Relaxed surfaces of CoNi2 (P-3m1)

Miller indices refer to the conventional cell with roughly a = 2.5 Å, c = 6.0 Å. A slab's termination, or an adsorbate's site, needn't be the most stable one. Unless it was free, the lattice is the bulk crystal's, which may come from another functional.

A (0001) slab with H2O added as an adsorbate (Co14H2Ni28O, net moment 43.7 μB), relaxed in RPBE with the first 21 atoms held:
45
Lattice="-1.2537 6.5143 0 -6.2684 2.1714 0 0 0 24.2849" pbc="T T F"
Ni -1.254 0.724 5.78
Ni -5.015 2.895 5.78
Ni -2.507 2.895 5.78
Ni -6.268 5.067 5.78
Ni -3.761 5.067 5.78
Ni -1.254 5.067 5.78
Ni -5.015 7.238 5.78
Co 0 0 7.796
Co -3.761 2.171 7.796
Co -1.254 2.171 7.796
Co -5.015 4.343 7.796
Co -2.507 4.343 7.796
Co -6.268 6.514 7.796
Co -3.761 6.514 7.796
Ni -2.507 1.448 9.849
Ni -6.268 3.619 9.849
Ni -3.761 3.619 9.849
Ni -1.254 3.619 9.849
Ni -5.015 5.791 9.849
Ni -2.507 5.791 9.849
Ni -6.268 7.962 9.849
Ni -1.253 0.724 11.934
Ni -5.015 2.896 11.934
Ni -2.505 2.895 11.935
Ni -6.268 5.066 11.934
Ni -3.762 5.065 11.935
Ni -1.254 5.069 11.935
Ni -5.015 7.238 11.93
Co -6.268 2.186 13.993
Co -3.76 2.174 13.973
Co -1.241 2.164 13.994
Co -5.027 4.336 13.996
Co -2.508 4.342 13.977
Co -6.269 6.514 13.974
Co -3.762 6.511 13.973
Ni -2.517 1.446 15.983
Ni -3.749 3.616 15.99
Ni -1.257 3.63 15.986
Ni -5.011 5.801 15.989
Ni -2.514 5.782 15.983
Ni -6.262 7.954 15.984
Ni -6.266 3.621 16.073
O -6.328 3.584 18.571
H -0.174 0.448 18.651
H -0.966 1.761 18.651

A (0001) slab with NH3 added as an adsorbate (Co14H3NNi28, net moment 43.6 μB), relaxed in RPBE with the first 21 atoms held:
46
Lattice="-1.2537 6.5143 0 -6.2684 2.1714 0 0 0 24.2849" pbc="T T F"
Ni -1.254 0.724 5.78
Ni -5.015 2.895 5.78
Ni -2.507 2.895 5.78
Ni -6.268 5.067 5.78
Ni -3.761 5.067 5.78
Ni -1.254 5.067 5.78
Ni -5.015 7.238 5.78
Co 0 0 7.796
Co -3.761 2.171 7.796
Co -1.254 2.171 7.796
Co -5.015 4.343 7.796
Co -2.507 4.343 7.796
Co -6.268 6.514 7.796
Co -3.761 6.514 7.796
Ni -2.507 1.448 9.849
Ni -6.268 3.619 9.849
Ni -3.761 3.619 9.849
Ni -1.254 3.619 9.849
Ni -5.015 5.791 9.849
Ni -2.507 5.791 9.849
Ni -6.268 7.962 9.849
Ni -1.253 0.724 11.934
Ni -5.015 2.896 11.934
Ni -2.504 2.895 11.937
Ni -6.269 5.066 11.934
Ni -3.763 5.064 11.937
Ni -1.255 5.07 11.937
Ni -5.015 7.238 11.929
Co -6.267 2.199 14.003
Co -3.759 2.175 13.97
Co -1.231 2.157 14.003
Co -5.039 4.33 14.003
Co -2.507 4.343 13.978
Co -6.272 6.515 13.97
Co -3.759 6.511 13.97
Ni -2.525 1.444 15.979
Ni -3.742 3.615 15.98
Ni -1.259 3.638 15.98
Ni -5.009 5.807 15.979
Ni -2.521 5.776 15.98
Ni -6.257 7.949 15.979
Ni -6.268 3.619 16.158
N -6.268 3.619 18.284
H -0.85 1.888 18.643
H -6.225 2.663 18.643
H -5.462 4.135 18.643
